Relaxed structures from a DFT study of SiCl2 adsorbed on Si-terminated Mo5Si3(110)

They can include metastable forms and reference structures, such as a clean host or a free molecule. Learned potentials proposed many of the starting structures, and made any amorphous part.

A slab (Cl2Mo30Si25), relaxed in rev-vdW-DF2 with the first 21 atoms held:
57
Lattice="10.0396 0 0 -0.743 10.012 0 0 0 22.5" pbc="T T F"
Si 9.141 0.834 6
Si 7.344 2.503 6
Si 5.547 4.172 6
Si 3.75 5.84 6
Si 1.953 7.509 6
Si 0.156 9.178 6
Mo 6.842 0.161 7.01
Mo 1.4 1.508 7.01
Mo 3.248 3.498 7.01
Mo 7.846 4.845 7.01
Mo -0.346 6.835 7.01
Mo 4.251 8.183 7.01
Si 4.121 0.834 7.129
Si 0.527 4.172 7.129
Si 6.973 7.509 7.129
Mo 8.93 2.409 8.058
Mo 5.758 2.597 8.058
Mo 5.335 5.746 8.058
Mo 2.164 5.935 8.058
Mo 1.741 9.083 8.058
Mo 8.61 9.272 8.058
Mo 5.004 0.015 9.419
Si 0.784 0.845 9.406
Si 7.47 0.831 9.38
Mo 3.235 1.657 9.436
Mo 1.413 3.349 9.436
Si 3.864 4.162 9.406
Si 7.218 4.176 9.38
Mo -0.356 4.991 9.419
Mo 7.853 6.691 9.426
Si 0.275 7.511 9.38
Si 3.63 7.507 9.38
Mo 6.092 8.327 9.426
Mo 8.95 2.421 10.729
Mo 5.738 2.585 10.73
Mo 5.34 5.75 10.725
Mo 2.153 5.913 10.729
Mo 1.752 9.105 10.73
Mo 8.606 9.267 10.725
Mo 6.838 0.157 11.737
Mo 7.851 4.849 11.736
Mo -0.349 6.83 11.736
Mo 4.255 8.187 11.737
Si 4.146 0.811 11.802
Si 0.503 4.194 11.802
Si 6.973 7.509 11.834
Mo 1.368 1.472 11.873
Mo 3.282 3.533 11.872
Si 7.344 2.503 12.746
Si 1.953 7.509 12.745
Si 9.109 0.835 12.772
Si 5.578 4.17 12.773
Si 3.746 5.872 12.772
Si 0.159 9.146 12.773
Si 2.329 2.498 13.944
Cl 3.533 1.379 15.247
Cl 1.131 3.611 15.255

A slab (Cl2Mo30Si25), relaxed in rev-vdW-DF2 with the first 21 atoms held:
57
Lattice="10.0396 0 0 -0.743 10.012 0 0 0 22.5" pbc="T T F"
Si 9.141 0.834 6
Si 7.344 2.503 6
Si 5.547 4.172 6
Si 3.75 5.84 6
Si 1.953 7.509 6
Si 0.156 9.178 6
Mo 6.842 0.161 7.01
Mo 1.4 1.508 7.01
Mo 3.248 3.498 7.01
Mo 7.846 4.845 7.01
Mo -0.346 6.835 7.01
Mo 4.251 8.183 7.01
Si 4.121 0.834 7.129
Si 0.527 4.172 7.129
Si 6.973 7.509 7.129
Mo 8.93 2.409 8.058
Mo 5.758 2.597 8.058
Mo 5.335 5.746 8.058
Mo 2.164 5.935 8.058
Mo 1.741 9.083 8.058
Mo 8.61 9.272 8.058
Mo 5.003 0.021 9.432
Si 0.781 0.833 9.381
Si 7.455 0.848 9.375
Mo 3.244 1.656 9.432
Mo 1.411 3.352 9.428
Si 3.883 4.17 9.381
Si 7.216 4.179 9.381
Mo -0.358 4.989 9.431
Mo 7.858 6.691 9.421
Si 0.28 7.51 9.384
Si 3.634 7.504 9.38
Mo 6.092 8.33 9.423
Mo 8.943 2.437 10.715
Mo 5.362 5.747 10.743
Mo 2.132 5.916 10.719
Mo 1.762 9.101 10.737
Mo 8.597 9.249 10.726
Mo 5.751 2.615 10.774
Mo 6.838 0.128 11.713
Mo 1.412 1.523 11.736
Mo 3.202 3.48 11.726
Mo 4.267 8.19 11.727
Si 4.125 0.836 11.842
Si 0.521 4.173 11.84
Mo 7.864 4.85 11.817
Mo -0.337 6.841 11.759
Si 6.971 7.505 11.8
Si 9.153 0.842 12.733
Si 7.365 2.45 12.744
Si 3.736 5.847 12.719
Si 1.959 7.508 12.764
Si 0.156 9.178 12.768
Si 5.464 4.136 12.895
Si 7.325 5.099 14.206
Cl 6.693 6.837 15.184
Cl 7.968 3.913 15.792
